Relaxed structures from a DFT study of a CuInP2S6-type monolayer of CuInP2S6; at +1% biaxial strain

They can include metastable forms, forms that only their symmetry keeps from distorting, and reference structures, such as a clean host or a free molecule. Many lattices were held, and may come from another functional.

A free-standing sheet (1 Cu, 1 In, 2 P and 6 S atoms), relaxed in r2SCAN+rVV10:
10
Lattice="5.3239 -3.0737 0 5.3239 3.0737 0 0 0 18" pbc="T T F"
S 5.265 -1.098 7.391
S 1.74 -0.937 7.391
S 3.642 2.035 7.391
P 0 0 7.895
Cu 3.549 0 9
In 7.098 0 9
P 0 0 10.105
S 3.642 -2.035 10.609
S 1.74 0.937 10.609
S 5.265 1.098 10.609

A free-standing sheet (1 Cu, 1 In, 2 P and 6 S atoms), relaxed in r2SCAN+rVV10:
10
Lattice="5.3239 -3.0737 0 5.3239 3.0737 0 0 0 18" pbc="T T F"
S 5.257 -1.124 7.331
S 1.722 -0.917 7.33
S 3.668 2.041 7.331
P 0 0 7.851
In 7.098 0 8.767
P 0 0 10.077
Cu 3.55 0 10.363
S 6.961 -1.98 10.675
S 8.882 0.87 10.676
S 5.453 1.109 10.675

A free-standing sheet (1 Cu, 1 In, 2 P and 6 S atoms), relaxed in r2SCAN+rVV10:
10
Lattice="5.3239 -3.0737 0 5.3239 3.0737 0 0 0 18" pbc="T T F"
S 5.233 -1.233 7.25
S 6.927 2.006 7.324
S 3.565 1.877 7.512
P 5.256 2.986 7.891
Cu 4.217 0 9
In 7.058 0 9
P 5.256 -2.986 10.109
S 3.565 -1.877 10.488
S 6.927 -2.006 10.676
S 5.233 1.233 10.75

A free-standing sheet (1 Cu, 1 In, 2 P and 6 S atoms), relaxed in r2SCAN+rVV10:
10
Lattice="5.3239 -3.0737 0 5.3239 3.0737 0 0 0 18" pbc="T T F"
S 5.343 -1.158 7.317
S 1.774 -0.993 7.39
S 3.676 1.989 7.433
P 5.354 3.05 7.894
Cu 3.224 0 9
In 7.073 0 9
P 5.354 -3.05 10.106
S 3.676 -1.989 10.567
S 1.774 0.993 10.61
S 5.343 1.158 10.683

A free-standing sheet (1 Cu, 1 In, 2 P and 6 S atoms), relaxed in r2SCAN+rVV10 while held at one point of the path of reversal:
10
Lattice="5.3239 -3.0737 0 5.3239 3.0737 0 0 0 18" pbc="T T F"
S 5.234 -1.233 7.265
S 6.927 2.006 7.339
S 3.566 1.876 7.528
P 5.257 2.985 7.907
Cu 4.218 -0.002 9.015
In 7.059 -0.001 9.015
P 5.256 -2.985 10.125
S 3.564 -1.876 10.502
S 6.926 -2.005 10.693
S 5.232 1.234 10.767

A free-standing sheet (1 Cu, 1 In, 2 P and 6 S atoms), relaxed in r2SCAN:
10
Lattice="5.3481 -3.0877 0 5.3481 3.0877 0 0 0 18" pbc="T T F"
S 5.294 -1.111 7.392
S 1.738 -0.942 7.392
S 3.663 2.053 7.392
P 0 0 7.895
Cu 3.565 0 9
In 7.131 0 9
P 0 0 10.105
S 3.663 -2.053 10.608
S 1.738 0.942 10.608
S 5.294 1.111 10.608

A free-standing sheet (1 Cu, 1 In, 2 P and 6 S atoms), relaxed in r2SCAN:
10
Lattice="5.3481 -3.0877 0 5.3481 3.0877 0 0 0 18" pbc="T T F"
S 5.301 -1.138 7.328
S 1.711 -0.934 7.327
S 3.683 2.073 7.328
P 0 0 7.852
In 7.13 0 8.771
P 0 0 10.081
Cu 3.566 0 10.387
S 6.991 -1.998 10.679
S 8.931 0.877 10.68
S 5.472 1.12 10.679

A free-standing sheet (1 Cu, 1 In, 2 P and 6 S atoms), relaxed in r2SCAN:
10
Lattice="5.3481 -3.0877 0 5.3481 3.0877 0 0 0 18" pbc="T T F"
S 5.257 -1.249 7.248
S 6.94 2.01 7.318
S 3.583 1.889 7.516
P 5.276 2.997 7.891
Cu 4.271 0 9
In 7.096 0 9
P 5.276 -2.997 10.109
S 3.583 -1.889 10.484
S 6.94 -2.01 10.682
S 5.257 1.249 10.752

A free-standing sheet (1 Cu, 1 In, 2 P and 6 S atoms), relaxed in r2SCAN:
10
Lattice="5.3481 -3.0877 0 5.3481 3.0877 0 0 0 18" pbc="T T F"
S 5.386 -1.181 7.305
S 1.776 -1.006 7.393
S 3.7 2.002 7.437
P 5.381 3.06 7.893
Cu 3.197 0 9
In 7.103 0 9
P 5.381 -3.06 10.107
S 3.7 -2.002 10.563
S 1.776 1.006 10.607
S 5.386 1.181 10.695

A free-standing sheet (1 Cu, 1 In, 2 P and 6 S atoms), relaxed in r2SCAN while held at one point of the path of reversal:
10
Lattice="5.3481 -3.0877 0 5.3481 3.0877 0 0 0 18" pbc="T T F"
S 5.258 -1.249 7.263
S 6.94 2.01 7.334
S 3.584 1.888 7.532
P 5.277 2.997 7.907
Cu 4.27 -0.002 9.015
In 7.097 -0.001 9.015
P 5.277 -2.997 10.125
S 3.583 -1.888 10.498
S 6.94 -2.009 10.698
S 5.257 1.25 10.769

A free-standing sheet (1 Cu, 1 In, 2 P and 6 S atoms), relaxed in PBEsol:
10
Lattice="5.2904 -3.0544 0 5.2904 3.0544 0 0 0 18" pbc="T T F"
S 5.203 -1.068 7.402
S 1.764 -0.917 7.402
S 3.614 1.985 7.402
P 0 0 7.893
Cu 3.527 0 9
In 7.054 0 9
P 0 0 10.107
S 3.614 -1.985 10.598
S 1.764 0.917 10.598
S 5.203 1.068 10.598

A free-standing sheet (1 Cu, 1 In, 2 P and 6 S atoms), relaxed in PBEsol:
10
Lattice="5.2904 -3.0544 0 5.2904 3.0544 0 0 0 18" pbc="T T F"
S 5.191 -1.097 7.333
S 1.743 -0.893 7.33
S 3.644 1.991 7.332
P 0 0 7.847
In 7.054 0.001 8.751
P 0.001 0 10.075
Cu 3.528 0 10.369
S 6.93 -1.948 10.675
S 8.803 0.866 10.676
S 5.43 1.081 10.675

A free-standing sheet (1 Cu, 1 In, 2 P and 6 S atoms), relaxed in PBEsol:
10
Lattice="5.2904 -3.0544 0 5.2904 3.0544 0 0 0 18" pbc="T T F"
S 5.184 -1.224 7.238
S 6.899 1.984 7.314
S 3.531 1.808 7.54
P 5.219 2.953 7.891
Cu 4.221 0 9
In 7.017 0 9
P 5.219 -2.953 10.109
S 3.531 -1.808 10.46
S 6.899 -1.984 10.686
S 5.184 1.224 10.762

A free-standing sheet (1 Cu, 1 In, 2 P and 6 S atoms), relaxed in PBEsol:
10
Lattice="5.2904 -3.0544 0 5.2904 3.0544 0 0 0 18" pbc="T T F"
S 5.289 -1.148 7.306
S 1.792 -0.991 7.398
S 3.643 1.92 7.464
P 5.319 3.018 7.893
Cu 3.229 0 9
In 7.01 0 9
P 5.319 -3.018 10.107
S 3.643 -1.92 10.536
S 1.792 0.991 10.602
S 5.289 1.148 10.694

A free-standing sheet (1 Cu, 1 In, 2 P and 6 S atoms), relaxed in PBEsol while held at one point of the path of reversal:
10
Lattice="5.2904 -3.0544 0 5.2904 3.0544 0 0 0 18" pbc="T T F"
S 5.184 -1.224 7.253
S 6.899 1.984 7.329
S 3.532 1.807 7.556
P 5.219 2.953 7.906
Cu 4.221 -0.001 9.016
In 7.018 0 9.015
P 5.219 -2.953 10.125
S 3.531 -1.807 10.475
S 6.899 -1.984 10.702
S 5.183 1.225 10.779

A free-standing sheet (1 Cu, 1 In, 2 P and 6 S atoms), relaxed in LDA:
10
Lattice="5.2354 -3.0227 0 5.2354 3.0227 0 0 0 18" pbc="T T F"
S 5.103 -1.07 7.35
S 1.755 -0.862 7.348
S 3.61 1.933 7.349
P 0 0 7.851
In 6.98 0 8.736
P 0 0 10.068
Cu 3.491 0 10.367
S 6.866 -1.914 10.657
S 8.696 0.857 10.658
S 5.381 1.057 10.658

A free-standing sheet (1 Cu, 1 In, 2 P and 6 S atoms), relaxed in LDA:
10
Lattice="5.2354 -3.0227 0 5.2354 3.0227 0 0 0 18" pbc="T T F"
S 5.12 -1.2 7.248
S 6.85 1.969 7.33
S 3.489 1.769 7.554
P 5.165 2.921 7.895
Cu 4.167 0 9
In 6.939 0 9
P 5.165 -2.921 10.105
S 3.489 -1.769 10.446
S 6.85 -1.969 10.67
S 5.12 1.2 10.752

A free-standing sheet (1 Cu, 1 In, 2 P and 6 S atoms), relaxed in LDA:
10
Lattice="5.2354 -3.0227 0 5.2354 3.0227 0 0 0 18" pbc="T T F"
S 5.135 -1.041 7.417
S 1.766 -0.903 7.417
S 3.57 1.946 7.416
P 0 0 7.897
Cu 3.489 0 9
In 6.981 0 9
P 0 0 10.103
S 3.57 -1.946 10.584
S 1.766 0.903 10.583
S 5.135 1.041 10.583

A free-standing sheet (1 Cu, 1 In, 2 P and 6 S atoms), relaxed in LDA while held at one point of the path of reversal:
10
Lattice="5.2354 -3.0227 0 5.2354 3.0227 0 0 0 18" pbc="T T F"
S 5.12 -1.2 7.264
S 6.85 1.969 7.345
S 3.489 1.768 7.57
P 5.165 2.921 7.911
Cu 4.168 -0.001 9.016
In 6.941 0 9.015
P 5.165 -2.921 10.121
S 3.488 -1.768 10.461
S 6.849 -1.968 10.687
S 5.12 1.201 10.768
